Relaxed structures from a DFT study of these cases:
- the reaction Sc* + F* + C2H6(g) → Sc(C2H5)* + HF(g) at a top Sc atom (originally bonded to 5 F) on ScF3(100) at its fivefold site
- the reaction Sc(C2H5)* + 2 F* → Sc vacancy + ScF2(C2H5)(g) at a top Sc atom (originally bonded to 5 F) on ScF3(100) at its fivefold site
- the reaction Sc* + 3 F* → Sc vacancy + ScF3(g) at a top Sc atom (originally bonded to 5 F) on ScF3(100) at its fivefold site
- the reaction Sc* + 3 F* + C2H6(g) → Sc vacancy + ScF2(C2H5)(g) + HF(g) at a top Sc atom (originally bonded to 5 F) on ScF3(100) at its fivefold site
- the etch reaction ScF3(s) + C2H6(g) → ScF2(C2H5)(g) + HF(g) of bulk ScF3 (Pm-3m)
- the reaction Sc* + F* + Zn(C2H5)2(g) → Sc(C2H5)* + ZnF(C2H5)(g) at a top Sc atom (originally bonded to 5 F) on ScF3(100) at its fivefold site
- the reaction Sc* + 3 F* + Zn(C2H5)2(g) → Sc vacancy + ScF2(C2H5)(g) + ZnF(C2H5)(g) at a top Sc atom (originally bonded to 5 F) on ScF3(100) at its fivefold site
- a top Sc atom (originally bonded to 5 F) carrying 1 C2H5 (the surface has 1 F fewer) on ScF3(100) at its fivefold site

They can include metastable forms and reference structures, such as a clean host or a free molecule. Learned potentials proposed many of the starting structures, and made any amorphous part.

A slab (2 C, 89 F, 5 H and 30 Sc atoms), relaxed in r2SCAN+rVV10 with the first 35 atoms held:
126
Lattice="12.7155 0 0 0 12.7155 0 0 0 32.5" pbc="T T F"
F 8.837 1.39 6.002
F 1.21 3.934 6.002
F 6.298 6.477 6
F 11.379 9.02 6.001
F 3.749 11.561 6.002
Sc 8.912 1.263 7.825
Sc 1.282 3.806 7.824
Sc 6.368 6.349 7.822
Sc 11.455 8.892 7.823
Sc 3.825 11.435 7.824
F 10.866 0.598 7.906
F 0.639 1.844 7.917
F 3.237 3.141 7.907
F 5.725 4.387 7.915
F 8.323 5.684 7.906
F 10.812 6.931 7.918
F 0.694 8.227 7.903
F 3.183 9.474 7.919
F 5.78 10.771 7.904
F 8.268 12.017 7.918
F 4.487 0.663 8.087
F 6.963 1.904 8.101
F 9.573 3.205 8.089
F 12.049 4.447 8.099
F 1.943 5.748 8.091
F 4.419 6.989 8.096
F 7.029 8.292 8.088
F 9.506 9.533 8.1
F 12.117 10.835 8.087
F 1.877 12.076 8.102
Sc 0.005 0.001 8.293
Sc 5.091 2.544 8.293
Sc 10.177 5.087 8.293
Sc 2.548 7.63 8.292
Sc 7.634 10.173 8.293
F 8.969 1.163 10.016
F 1.348 3.704 9.976
F 6.425 6.216 9.978
F 11.517 8.793 9.983
F 3.904 11.306 9.969
F 12.638 0.112 10.208
F 4.982 2.711 10.204
F 10.055 5.313 10.184
F 2.492 7.749 10.212
F 7.57 10.314 10.209
F 9.583 3.204 11.936
Sc 1.286 3.808 11.928
F 12.079 4.471 11.935
Sc 6.368 6.35 11.929
F 7.012 8.253 11.931
Sc 11.451 8.895 11.937
Sc 3.822 11.441 11.921
F 1.912 12.072 11.926
F 4.454 0.639 11.98
Sc 8.91 1.261 12.039
F 6.979 1.914 11.976
F 1.924 5.721 12.02
F 9.543 9.529 12.023
F 4.46 6.993 12.055
F 12.099 10.79 12.082
F 10.831 0.609 12.225
F 0.644 1.918 12.19
F 3.167 3.185 12.234
F 5.725 4.463 12.222
Sc 10.18 5.077 12.162
F 8.273 5.703 12.228
F 10.816 6.986 12.167
F 0.634 8.25 12.198
F 3.182 9.537 12.21
F 5.713 10.791 12.215
Sc 5.099 2.535 12.263
Sc 2.55 7.627 12.277
Sc 7.63 10.158 12.275
F 8.265 12.06 12.265
Sc 0.019 12.709 12.274
F 8.871 1.547 13.99
F 1.08 3.98 14.004
F 6.402 6.516 14.011
F 11.364 8.874 14.028
F 3.714 11.602 13.986
F 5.096 2.437 14.208
F 10.31 5.067 14.186
F 2.562 7.507 14.236
F 7.625 9.865 14.208
F 0.248 12.592 14.21
F 10.867 0.657 15.839
F 8.244 12.027 15.839
Sc 1.288 3.825 15.908
Sc 6.366 6.378 15.922
Sc 11.431 8.9 15.944
Sc 3.791 11.465 15.903
F 3.142 3.219 15.996
F 5.801 4.502 16.094
Sc 10.197 5.062 16.113
F 3.159 9.575 16.092
F 5.639 10.767 16.118
Sc 8.923 1.199 16.178
F 7.014 1.934 16.198
F 0.662 1.981 16.18
F 4.505 6.959 16.23
F 0.566 8.214 16.173
F 12.073 10.728 16.223
Sc 12.696 0.011 16.341
F 4.443 0.581 16.289
Sc 5.118 2.537 16.342
F 9.574 3.253 16.324
F 1.877 5.673 16.31
F 8.306 5.746 16.278
F 9.571 9.445 16.269
Sc 7.616 10.187 16.337
F 1.958 12.059 16.339
F 12.099 4.478 16.408
F 10.82 6.976 16.388
Sc 2.546 7.635 16.374
F 6.999 8.182 16.373
F 4.895 2.782 18.146
F 12.572 0.079 18.164
F 2.539 7.732 18.201
F 7.616 10.323 18.162
C 9.109 0.92 18.325
H 9.574 12.645 18.443
H 7.053 0.274 18.679
H 9.837 1.627 18.75
C 7.789 0.971 19.095
H 7.334 1.965 19.062
H 7.897 0.704 20.152

A slab (2 C, 89 F, 5 H and 30 Sc atoms), relaxed in r2SCAN+rVV10 with the first 35 atoms held:
126
Lattice="12.7155 0 0 0 12.7155 0 0 0 32.5" pbc="T T F"
F 8.837 1.39 6.002
F 1.21 3.934 6.002
F 6.298 6.477 6
F 11.379 9.02 6.001
F 3.749 11.561 6.002
Sc 8.912 1.263 7.825
Sc 1.282 3.806 7.824
Sc 6.368 6.349 7.822
Sc 11.455 8.892 7.823
Sc 3.825 11.435 7.824
F 10.866 0.598 7.906
F 0.639 1.844 7.917
F 3.237 3.141 7.907
F 5.725 4.387 7.915
F 8.323 5.684 7.906
F 10.812 6.931 7.918
F 0.694 8.227 7.903
F 3.183 9.474 7.919
F 5.78 10.771 7.904
F 8.268 12.017 7.918
F 4.487 0.663 8.087
F 6.963 1.904 8.101
F 9.573 3.205 8.089
F 12.049 4.447 8.099
F 1.943 5.748 8.091
F 4.419 6.989 8.096
F 7.029 8.292 8.088
F 9.506 9.533 8.1
F 12.117 10.835 8.087
F 1.877 12.076 8.102
Sc 0.005 0.001 8.293
Sc 5.091 2.544 8.293
Sc 10.177 5.087 8.293
Sc 2.548 7.63 8.292
Sc 7.634 10.173 8.293
F 8.994 1.154 10.008
F 1.355 3.688 9.974
F 6.421 6.219 9.971
F 11.532 8.796 9.969
F 3.927 11.317 9.977
F 12.599 0.173 10.197
F 4.987 2.677 10.209
F 10.096 5.246 10.203
F 2.462 7.758 10.21
F 7.524 10.317 10.205
F 1.906 12.072 11.849
Sc 1.286 3.809 11.924
Sc 6.369 6.351 11.924
F 6.991 8.264 11.933
Sc 11.447 8.89 11.919
Sc 3.824 11.441 11.927
F 4.45 0.636 12.037
Sc 8.912 1.261 12.013
F 6.982 1.9 11.966
F 9.571 3.188 11.995
F 12.092 4.449 11.964
F 1.917 5.722 12.036
F 4.444 6.987 11.999
F 9.536 9.527 11.974
F 12.102 10.809 12.009
F 0.662 1.898 12.207
F 3.179 3.181 12.223
F 5.73 4.456 12.21
F 8.268 5.723 12.221
F 10.827 7.001 12.174
F 0.634 8.268 12.214
F 3.188 9.542 12.199
F 8.28 12.051 12.208
Sc 0.022 12.707 12.2
F 10.846 0.61 12.264
Sc 5.106 2.538 12.277
Sc 10.185 5.075 12.261
Sc 2.551 7.628 12.271
Sc 7.63 10.158 12.264
F 5.708 10.81 12.277
F 8.813 1.418 13.985
F 1.157 3.907 13.998
F 6.285 6.533 13.989
F 11.361 9.055 13.995
F 3.571 11.608 14.001
F 5.145 2.445 14.234
F 10.326 5.064 14.208
F 2.589 7.553 14.232
F 7.669 9.879 14.199
F 0.381 12.504 14.176
F 10.908 0.587 15.525
F 8.235 12.041 15.826
Sc 1.283 3.832 15.905
Sc 6.357 6.387 15.904
Sc 11.409 8.892 15.903
Sc 3.751 11.482 15.91
F 5.602 10.799 16.035
Sc 12.671 0.003 16.092
Sc 8.935 1.22 16.084
F 3.133 3.178 16.078
F 9.575 3.153 16.1
F 5.738 4.513 16.15
F 8.231 5.749 16.069
F 10.838 7.031 16.135
F 0.575 8.295 16.13
F 0.678 1.896 16.203
F 1.896 5.676 16.249
F 3.117 9.616 16.153
F 4.387 0.595 16.275
F 12.152 4.391 16.334
Sc 10.166 5.048 16.342
F 4.488 7 16.265
F 9.588 9.536 16.319
Sc 7.598 10.202 16.315
F 12.1 10.783 16.291
F 7.024 1.868 16.354
Sc 5.122 2.546 16.379
Sc 2.535 7.644 16.37
F 6.974 8.214 16.354
F 1.876 12.089 16.485
H 11.835 1.289 17.915
H 11.416 12.226 17.995
C 9.709 0.846 18.143
F 7.535 10.451 18.131
F 4.898 2.669 18.194
F 10.089 5.152 18.173
F 2.457 7.728 18.198
C 11.182 0.523 18.373
H 9.096 0.053 18.591
H 9.468 1.765 18.696
H 11.502 0.489 19.421

A slab (2 C, 89 F, 5 H and 30 Sc atoms), relaxed in r2SCAN+rVV10 with the first 35 atoms held:
126
Lattice="12.7155 0 0 0 12.7155 0 0 0 32.5" pbc="T T F"
F 8.837 1.39 6.002
F 1.21 3.934 6.002
F 6.298 6.477 6
F 11.379 9.02 6.001
F 3.749 11.561 6.002
Sc 8.912 1.263 7.825
Sc 1.282 3.806 7.824
Sc 6.368 6.349 7.822
Sc 11.455 8.892 7.823
Sc 3.825 11.435 7.824
F 10.866 0.598 7.906
F 0.639 1.844 7.917
F 3.237 3.141 7.907
F 5.725 4.387 7.915
F 8.323 5.684 7.906
F 10.812 6.931 7.918
F 0.694 8.227 7.903
F 3.183 9.474 7.919
F 5.78 10.771 7.904
F 8.268 12.017 7.918
F 4.487 0.663 8.087
F 6.963 1.904 8.101
F 9.573 3.205 8.089
F 12.049 4.447 8.099
F 1.943 5.748 8.091
F 4.419 6.989 8.096
F 7.029 8.292 8.088
F 9.506 9.533 8.1
F 12.117 10.835 8.087
F 1.877 12.076 8.102
Sc 0.005 0.001 8.293
Sc 5.091 2.544 8.293
Sc 10.177 5.087 8.293
Sc 2.548 7.63 8.292
Sc 7.634 10.173 8.293
F 8.953 1.178 10.038
F 1.28 3.724 9.99
F 6.327 6.26 9.969
F 11.501 8.791 9.985
F 3.905 11.342 9.982
F 12.604 0.168 10.188
F 5.106 2.632 10.21
F 10.21 5.244 10.198
F 2.507 7.725 10.213
F 7.555 10.3 10.211
F 8.255 5.65 11.917
Sc 6.376 6.344 11.927
Sc 11.453 8.89 11.938
Sc 3.822 11.443 11.936
F 1.92 12.148 11.915
F 3.162 3.096 11.978
F 9.643 3.171 12.023
Sc 1.283 3.81 11.968
F 7.046 8.244 11.968
F 9.563 9.583 12.044
F 12.162 10.786 11.997
F 4.518 0.608 12.076
Sc 8.898 1.267 12.055
F 6.994 1.97 12.129
F 12.104 4.529 12.056
F 1.968 5.713 12.077
F 4.484 7.05 12.129
Sc 0.003 0 12.173
F 10.805 0.526 12.224
F 0.554 1.92 12.204
F 5.659 4.48 12.217
Sc 10.172 5.083 12.227
F 10.782 7.019 12.234
F 0.621 8.213 12.18
F 3.122 9.566 12.152
F 8.203 12.078 12.235
Sc 5.073 2.549 12.284
Sc 2.557 7.629 12.273
Sc 7.628 10.158 12.276
F 5.686 10.746 12.252
F 8.945 1.417 14.033
F 1.497 3.735 14.001
F 6.578 6.394 14.012
F 11.457 9.051 14.041
F 3.593 11.544 14.023
F 4.852 2.554 14.234
F 9.684 5.276 14.15
F 2.572 7.656 14.231
F 7.642 9.905 14.214
F 0.208 12.512 14.173
F 11.923 4.386 14.801
Sc 0.935 3.927 15.891
Sc 6.501 6.317 15.937
Sc 3.741 11.468 15.938
F 8.146 12.06 15.877
F 10.79 0.546 15.952
Sc 10.393 4.971 16.007
Sc 11.458 8.898 15.951
Sc 12.632 0.007 16.072
F 1.675 5.763 16.087
F 4.579 6.969 16.135
F 5.597 10.809 16.112
Sc 8.724 1.275 16.169
F 0.44 1.93 16.244
F 6.808 1.95 16.178
F 9.58 3.201 16.196
F 5.713 4.516 16.17
F 10.917 6.975 16.187
F 0.62 8.353 16.24
F 3.127 9.605 16.244
F 4.267 0.621 16.276
F 2.839 3.274 16.288
Sc 2.599 7.593 16.348
F 7.03 8.18 16.334
F 9.602 9.494 16.282
Sc 7.602 10.185 16.331
Sc 4.86 2.626 16.375
F 8.383 5.696 16.419
F 12.057 10.803 16.416
F 1.83 12.09 16.437
F 12.045 4.479 17.16
F 4.851 2.686 18.205
F 2.614 7.524 18.178
F 7.584 10.326 18.159
C 9.136 0.954 18.291
H 9.587 12.671 18.397
H 9.889 1.673 18.646
H 7.117 0.309 18.803
C 7.861 1.04 19.134
H 7.387 2.022 19.066
H 8.032 0.841 20.198

A molecule (2 C, 2 F, 5 H and 1 Sc atoms), relaxed in r2SCAN+rVV10:
10
pbc="F F F"
Sc -0.126 -1.361 0.619
F 0.538 -1.632 2.328
F -1.179 -2.58 -0.297
C 0.821 0.182 -0.554
C -0.396 1.021 -0.186
H 1.743 0.59 -0.141
H 0.919 0.051 -1.629
H -0.168 1.983 0.274
H -1.073 0.56 0.605
H -1.079 1.184 -1.019

A molecule (2 C, 2 F, 5 H and 1 Sc atoms), relaxed in r2SCAN+rVV10:
10
pbc="F F F"
Sc 0.06 -1.156 -0.896
F -0.641 -0.946 -2.599
F 1.109 -2.593 -0.376
C -0.799 0.043 0.669
C 0.423 0.909 0.327
H -1.725 0.593 0.498
H -0.759 -0.297 1.704
H 0.398 1.276 -0.716
H 0.556 1.812 0.927
H 1.377 0.361 0.463
